Relaxed structures from a DFT study of WOCl3 adsorbed on Si-terminated tetragonal WSi2(112)

They can include metastable forms and reference structures, such as a clean host or a free molecule. Learned potentials proposed many of the starting structures, and made any amorphous part.

A slab (Cl3OSi60W25), relaxed in rev-vdW-DF2 with the first 48 atoms held:
89
Lattice="12.8777 0 0 -3.2607 9.6582 0 0 0 25" pbc="T T F"
Si 3.079 3.092 6
Si 9.518 3.092 6
Si -0.154 6.311 6
Si 6.285 6.311 6
Si 3.051 9.531 6
Si 9.49 9.531 6
Si 5.51 2.3 6.67
Si 11.949 2.3 6.67
Si 2.276 5.519 6.67
Si 8.715 5.519 6.67
Si -0.957 8.739 6.67
Si 5.482 8.739 6.67
W 1.479 1.485 7.322
W 7.918 1.485 7.322
W 4.685 4.705 7.322
W 11.124 4.705 7.322
W 1.451 7.924 7.322
W 7.89 7.924 7.322
Si 3.887 0.671 7.973
Si 10.326 0.671 7.973
Si 0.654 3.89 7.973
Si 7.093 3.89 7.973
Si 3.86 7.109 7.973
Si 10.299 7.109 7.973
Si 3.085 3.098 8.643
Si 9.524 3.098 8.643
Si -0.148 6.317 8.643
Si 6.29 6.317 8.643
Si 3.057 9.537 8.643
Si 9.496 9.537 8.643
W 5.493 2.283 9.294
W 11.932 2.283 9.294
W 2.26 5.503 9.294
W 8.699 5.503 9.294
W -0.973 8.722 9.294
W 5.465 8.722 9.294
Si 1.462 1.468 9.946
Si 7.901 1.468 9.946
Si 4.668 4.688 9.946
Si 11.107 4.688 9.946
Si 1.435 7.907 9.946
Si 7.874 7.907 9.946
Si 3.893 0.676 10.616
Si 10.332 0.676 10.616
Si 0.66 3.896 10.616
Si 7.099 3.896 10.616
Si 3.866 7.115 10.616
Si 10.304 7.115 10.616
W 3.069 3.095 11.275
W 9.512 3.096 11.293
W -0.151 6.31 11.254
W 6.286 6.31 11.266
W 3.05 9.519 11.328
W 9.479 9.527 11.309
Si 5.492 2.306 11.883
Si 11.945 2.31 11.904
Si 2.269 5.518 11.879
Si 8.713 5.505 11.872
Si 5.476 8.735 11.873
Si -0.98 8.726 11.998
Si 1.452 7.872 12.589
Si 7.86 7.931 12.567
Si 7.922 1.47 12.723
Si 4.684 4.667 12.738
Si 11.094 4.692 12.732
Si 1.511 1.499 12.775
W 3.942 0.703 13.168
W 10.327 0.682 13.188
W 7.132 3.911 13.182
W 0.671 3.989 13.185
W 3.918 7.124 13.18
W 10.27 7.081 13.179
Si 12.679 0.198 13.941
Si 3.103 3.022 13.911
Si 9.506 3.041 13.913
Si -0.248 6.332 13.916
Si 6.302 6.279 13.884
Si 3.035 9.455 13.968
Si 5.782 2.196 14.37
Si 2.539 5.382 14.362
Si 11.942 2.511 14.456
Si 8.683 5.519 14.493
Si 5.602 8.697 14.451
O 9.989 8.451 14.72
Si 0.63 8.47 14.832
W 7.968 7.957 15.106
Cl 5.792 8 16.551
Cl 8.765 5.929 16.652
Cl 8.507 9.564 16.851

A slab (Cl3OSi60W25), relaxed in rev-vdW-DF2 with the first 48 atoms held:
89
Lattice="12.8777 0 0 -3.2607 9.6582 0 0 0 25" pbc="T T F"
Si 3.079 3.092 6
Si 9.518 3.092 6
Si -0.154 6.311 6
Si 6.285 6.311 6
Si 3.051 9.531 6
Si 9.49 9.531 6
Si 5.51 2.3 6.67
Si 11.949 2.3 6.67
Si 2.276 5.519 6.67
Si 8.715 5.519 6.67
Si -0.957 8.739 6.67
Si 5.482 8.739 6.67
W 1.479 1.485 7.322
W 7.918 1.485 7.322
W 4.685 4.705 7.322
W 11.124 4.705 7.322
W 1.451 7.924 7.322
W 7.89 7.924 7.322
Si 3.887 0.671 7.973
Si 10.326 0.671 7.973
Si 0.654 3.89 7.973
Si 7.093 3.89 7.973
Si 3.86 7.109 7.973
Si 10.299 7.109 7.973
Si 3.085 3.098 8.643
Si 9.524 3.098 8.643
Si -0.148 6.317 8.643
Si 6.29 6.317 8.643
Si 3.057 9.537 8.643
Si 9.496 9.537 8.643
W 5.493 2.283 9.294
W 11.932 2.283 9.294
W 2.26 5.503 9.294
W 8.699 5.503 9.294
W -0.973 8.722 9.294
W 5.465 8.722 9.294
Si 1.462 1.468 9.946
Si 7.901 1.468 9.946
Si 4.668 4.688 9.946
Si 11.107 4.688 9.946
Si 1.435 7.907 9.946
Si 7.874 7.907 9.946
Si 3.893 0.676 10.616
Si 10.332 0.676 10.616
Si 0.66 3.896 10.616
Si 7.099 3.896 10.616
Si 3.866 7.115 10.616
Si 10.304 7.115 10.616
W 9.504 3.092 11.25
W 3.073 3.098 11.262
W -0.168 6.302 11.298
W 6.291 6.306 11.286
W 3.054 9.525 11.266
W 9.496 9.54 11.293
Si 5.5 2.298 11.87
Si 11.93 2.307 11.883
Si 2.281 5.506 11.886
Si 8.699 5.515 11.866
Si -0.959 8.73 11.883
Si 5.491 8.726 11.866
Si 11.079 4.664 12.589
Si 1.469 1.48 12.739
Si 7.885 1.464 12.719
Si 1.455 7.948 12.744
Si 4.651 4.681 12.784
Si 7.868 7.894 12.817
W 3.906 0.706 13.162
W 10.356 0.707 13.165
W 0.652 3.913 13.225
W 7.11 3.894 13.179
W 3.902 7.142 13.177
W 10.341 7.101 13.203
Si 3.031 3.096 13.884
Si 6.262 6.299 13.897
Si -0.074 6.375 13.898
Si 3 9.526 13.895
Si 9.469 9.492 13.903
Si 9.464 3.072 14.004
Si 5.413 8.956 14.346
Si 11.96 2.344 14.449
Si 5.493 2.382 14.36
Si 8.686 5.507 14.433
Si 2.254 5.7 14.392
Si -1.052 8.977 14.507
W 11.088 5.08 15.066
O 10.679 3.043 15.452
Cl 8.928 5.562 16.612
Cl -0.987 9.044 16.598
Cl -0.499 5.433 16.977

A slab (Cl3OSi60W25), relaxed in rev-vdW-DF2 with the first 48 atoms held:
89
Lattice="12.8777 0 0 -3.2607 9.6582 0 0 0 25" pbc="T T F"
Si 3.079 3.092 6
Si 9.518 3.092 6
Si -0.154 6.311 6
Si 6.285 6.311 6
Si 3.051 9.531 6
Si 9.49 9.531 6
Si 5.51 2.3 6.67
Si 11.949 2.3 6.67
Si 2.276 5.519 6.67
Si 8.715 5.519 6.67
Si -0.957 8.739 6.67
Si 5.482 8.739 6.67
W 1.479 1.485 7.322
W 7.918 1.485 7.322
W 4.685 4.705 7.322
W 11.124 4.705 7.322
W 1.451 7.924 7.322
W 7.89 7.924 7.322
Si 3.887 0.671 7.973
Si 10.326 0.671 7.973
Si 0.654 3.89 7.973
Si 7.093 3.89 7.973
Si 3.86 7.109 7.973
Si 10.299 7.109 7.973
Si 3.085 3.098 8.643
Si 9.524 3.098 8.643
Si -0.148 6.317 8.643
Si 6.29 6.317 8.643
Si 3.057 9.537 8.643
Si 9.496 9.537 8.643
W 5.493 2.283 9.294
W 11.932 2.283 9.294
W 2.26 5.503 9.294
W 8.699 5.503 9.294
W -0.973 8.722 9.294
W 5.465 8.722 9.294
Si 1.462 1.468 9.946
Si 7.901 1.468 9.946
Si 4.668 4.688 9.946
Si 11.107 4.688 9.946
Si 1.435 7.907 9.946
Si 7.874 7.907 9.946
Si 3.893 0.676 10.616
Si 10.332 0.676 10.616
Si 0.66 3.896 10.616
Si 7.099 3.896 10.616
Si 3.866 7.115 10.616
Si 10.304 7.115 10.616
W 3.079 3.082 11.253
W 9.526 3.067 11.308
W -0.158 6.311 11.269
W 6.279 6.327 11.302
W 3.048 9.519 11.255
W 9.48 9.532 11.283
Si 5.506 2.283 11.907
Si 11.942 2.29 11.895
Si 2.26 5.517 11.869
Si 8.697 5.52 11.901
Si -0.956 8.748 11.873
Si 5.453 8.75 11.874
Si 7.886 1.446 12.583
Si 4.659 4.629 12.723
Si 11.142 4.699 12.716
Si 1.456 7.89 12.747
Si 7.892 7.898 12.739
Si 1.47 1.448 12.761
W 3.939 0.718 13.198
W 10.335 0.735 13.243
W 0.684 3.924 13.174
W 7.142 3.86 13.168
W 3.878 7.131 13.177
W 10.334 7.165 13.178
Si 3.065 3.025 13.863
Si 9.548 3.138 13.931
Si 6.28 6.063 13.939
Si -0.145 6.247 13.897
Si 9.506 9.491 13.903
Si 3.062 9.5 13.957
Si 5.823 8.293 14.29
Si -0.652 2.211 14.406
Si 2.564 5.375 14.354
Si 9.047 5.426 14.413
Si -0.636 8.61 14.357
Si 5.628 2.262 14.662
W 8.035 1.522 15.112
O 9.432 0.019 15.167
Cl 4.724 2.879 16.492
Cl 8.251 3.189 16.753
Cl 7.034 0.145 16.86

A slab (Cl3OSi60W25), relaxed in rev-vdW-DF2 with the first 48 atoms held:
89
Lattice="12.8777 0 0 -3.2607 9.6582 0 0 0 25" pbc="T T F"
Si 3.079 3.092 6
Si 9.518 3.092 6
Si -0.154 6.311 6
Si 6.285 6.311 6
Si 3.051 9.531 6
Si 9.49 9.531 6
Si 5.51 2.3 6.67
Si 11.949 2.3 6.67
Si 2.276 5.519 6.67
Si 8.715 5.519 6.67
Si -0.957 8.739 6.67
Si 5.482 8.739 6.67
W 1.479 1.485 7.322
W 7.918 1.485 7.322
W 4.685 4.705 7.322
W 11.124 4.705 7.322
W 1.451 7.924 7.322
W 7.89 7.924 7.322
Si 3.887 0.671 7.973
Si 10.326 0.671 7.973
Si 0.654 3.89 7.973
Si 7.093 3.89 7.973
Si 3.86 7.109 7.973
Si 10.299 7.109 7.973
Si 3.085 3.098 8.643
Si 9.524 3.098 8.643
Si -0.148 6.317 8.643
Si 6.29 6.317 8.643
Si 3.057 9.537 8.643
Si 9.496 9.537 8.643
W 5.493 2.283 9.294
W 11.932 2.283 9.294
W 2.26 5.503 9.294
W 8.699 5.503 9.294
W -0.973 8.722 9.294
W 5.465 8.722 9.294
Si 1.462 1.468 9.946
Si 7.901 1.468 9.946
Si 4.668 4.688 9.946
Si 11.107 4.688 9.946
Si 1.435 7.907 9.946
Si 7.874 7.907 9.946
Si 3.893 0.676 10.616
Si 10.332 0.676 10.616
Si 0.66 3.896 10.616
Si 7.099 3.896 10.616
Si 3.866 7.115 10.616
Si 10.304 7.115 10.616
W 3.072 3.089 11.275
W 9.512 3.083 11.26
W -0.184 6.308 11.294
W 6.298 6.311 11.306
W 3.047 9.531 11.275
W 9.491 9.521 11.291
Si 5.502 2.28 11.872
Si 11.947 2.288 11.862
Si 2.261 5.521 11.882
Si 8.731 5.491 11.872
Si -0.968 8.741 11.889
Si 5.489 8.73 11.879
Si 11.088 4.675 12.584
Si 7.89 1.482 12.731
Si 4.635 4.673 12.709
Si 1.429 7.923 12.726
Si 1.444 1.48 12.807
Si 7.875 7.913 12.761
W 3.912 0.71 13.185
W 10.369 0.688 13.188
W 7.118 3.896 13.169
W 0.641 3.957 13.195
W 3.882 7.154 13.172
W 10.396 7.108 13.251
Si 3.016 3.115 13.907
Si 9.491 3.083 13.935
Si 6.103 6.297 13.924
Si 2.977 9.535 13.898
Si 9.504 9.517 13.891
Si -0.079 6.323 14.004
Si 8.326 5.78 14.316
Si 11.918 2.339 14.437
Si 5.429 2.51 14.369
Si 2.289 5.678 14.4
Si -0.88 8.822 14.416
Si 5.316 9.095 14.363
W 11.195 4.676 15.126
O 9.741 6.199 15.102
Cl -0.353 2.689 16.49
Cl -0.459 6.189 16.64
Cl 9.667 3.955 16.88

A slab (Cl3OSi60W25, net moment 0.6 μB), relaxed in rev-vdW-DF2 with the first 48 atoms held:
89
Lattice="12.8777 0 0 -3.2607 9.6582 0 0 0 25" pbc="T T F"
Si 3.079 3.092 6
Si 9.518 3.092 6
Si -0.154 6.311 6
Si 6.285 6.311 6
Si 3.051 9.531 6
Si 9.49 9.531 6
Si 5.51 2.3 6.67
Si 11.949 2.3 6.67
Si 2.276 5.519 6.67
Si 8.715 5.519 6.67
Si -0.957 8.739 6.67
Si 5.482 8.739 6.67
W 1.479 1.485 7.322
W 7.918 1.485 7.322
W 4.685 4.705 7.322
W 11.124 4.705 7.322
W 1.451 7.924 7.322
W 7.89 7.924 7.322
Si 3.887 0.671 7.973
Si 10.326 0.671 7.973
Si 0.654 3.89 7.973
Si 7.093 3.89 7.973
Si 3.86 7.109 7.973
Si 10.299 7.109 7.973
Si 3.085 3.098 8.643
Si 9.524 3.098 8.643
Si -0.148 6.317 8.643
Si 6.29 6.317 8.643
Si 3.057 9.537 8.643
Si 9.496 9.537 8.643
W 5.493 2.283 9.294
W 11.932 2.283 9.294
W 2.26 5.503 9.294
W 8.699 5.503 9.294
W -0.973 8.722 9.294
W 5.465 8.722 9.294
Si 1.462 1.468 9.946
Si 7.901 1.468 9.946
Si 4.668 4.688 9.946
Si 11.107 4.688 9.946
Si 1.435 7.907 9.946
Si 7.874 7.907 9.946
Si 3.893 0.676 10.616
Si 10.332 0.676 10.616
Si 0.66 3.896 10.616
Si 7.099 3.896 10.616
Si 3.866 7.115 10.616
Si 10.304 7.115 10.616
W 3.08 3.084 11.27
W 9.522 3.067 11.286
W -0.161 6.306 11.275
W 6.286 6.32 11.289
W 3.045 9.528 11.269
W 9.479 9.532 11.289
Si 5.499 2.301 11.882
Si 11.931 2.303 11.908
Si 2.272 5.519 11.872
Si 8.718 5.506 11.892
Si -0.961 8.725 11.885
Si 5.455 8.742 11.863
Si 1.513 1.474 12.648
Si 7.876 1.454 12.748
Si 1.43 7.883 12.747
Si 7.898 7.882 12.717
Si 4.663 4.668 12.765
Si 11.122 4.656 12.769
W 3.91 0.702 13.184
W 0.703 3.916 13.167
W 7.12 3.923 13.178
W 3.87 7.142 13.165
W 10.333 7.138 13.186
W 10.338 0.696 13.329
Si 3.086 3.042 13.898
Si 9.491 3.086 13.891
Si -0.151 6.229 13.901
Si 6.296 6.241 13.895
Si 3.049 9.48 13.881
Si 9.545 9.46 13.876
Si 5.728 2.202 14.396
Si 2.48 5.438 14.357
Si 8.945 5.422 14.424
Si 5.681 8.51 14.407
Si -0.675 8.587 14.397
Si -0.376 2.128 14.516
W 10.396 0.902 15.877
O 11.909 2.06 16.09
Cl 5.329 8.849 16.568
Cl 8.473 8.869 16.747
Cl 8.873 2.363 16.822
